Relaxed point defects in Ti4N5 (I4/m)

Each is one defect in a periodic cell, named by the atoms that it adds and removes. Nearby atoms may have rearranged, and its site needn't be the most stable one. Unless it was free, the lattice is the bulk crystal's, which may come from another functional.

Tc in place of one Ti atom (N40TcTi31), relaxed in r2SCAN:
72
Lattice="-6.6548 6.6548 0 -6.6548 -6.6548 0 6.6548 0 8.2663" pbc="T T T"
Tc -5.923 -4.662 0
N -7.952 -3.985 0
N -5.384 -2.589 0
Ti -7.371 -1.997 0
N -9.222 -1.244 0
N -2.609 -1.218 0
Ti -4.735 -0.697 0
Ti -11.453 -0.626 0
N -6.65 0.02 0
Ti -8.568 0.668 0
Ti -1.832 0.708 0
N -10.595 1.236 0
N -4.071 1.222 0
Ti -5.977 1.892 0
N -7.873 2.599 0
N -5.41 4.059 0
Ti -7.336 4.735 0
N -6.66 6.625 0
Ti -4.053 -5.273 2.001
N -3.335 -3.328 2.041
Ti -5.246 -2.67 2.037
Ti -2.642 -1.394 2.047
Ti -5.234 4.01 2.048
N -5.964 -4.597 2.121
N -7.378 -2.103 2.063
N -0.734 -2.097 2.063
Ti -9.286 -1.372 2.072
N -4.565 -0.725 2.076
N -8.748 0.713 2.081
N -2.088 0.731 2.056
Ti -4.011 1.409 2.068
N -5.913 2.103 2.059
Ti -8.085 2.643 2.061
Ti -1.416 2.647 2.075
N -3.33 3.326 2.076
N -4.562 5.944 2.051
N -4.056 -5.43 4.145
N -1.239 -4.056 4.111
N -5.424 -2.597 4.136
Ti -0.682 -1.917 4.114
N -2.601 -1.234 4.13
Ti -4.733 -0.692 4.109
N -6.657 -0.01 4.129
N -0.002 -0.01 4.137
Ti -8.583 0.686 4.117
Ti -1.928 0.686 4.149
N -4.056 1.225 4.121
Ti 0.695 1.93 4.105
N -5.424 4.058 4.13
N -2.601 5.42 4.136
Ti -7.337 -1.917 4.152
Ti 1.922 -0.692 4.157
Ti -5.96 1.93 4.161
N -1.239 2.599 4.155
N -5.964 2.057 6.145
N -2.088 -5.924 6.21
Ti -1.416 -4.008 6.191
N -3.33 -3.329 6.19
Ti 1.409 -2.67 6.229
Ti -5.234 -2.644 6.218
N -0.723 -2.103 6.203
Ti -2.632 -1.372 6.194
N -4.562 -0.711 6.215
N 2.09 -0.725 6.19
N -2.093 0.713 6.185
Ti 2.644 1.409 6.198
N 0.742 2.103 6.207
Ti -1.43 2.643 6.205
N -3.335 3.327 6.225
N -0.734 4.557 6.203
Ti -2.642 5.261 6.219
Ti -4.053 1.381 6.266
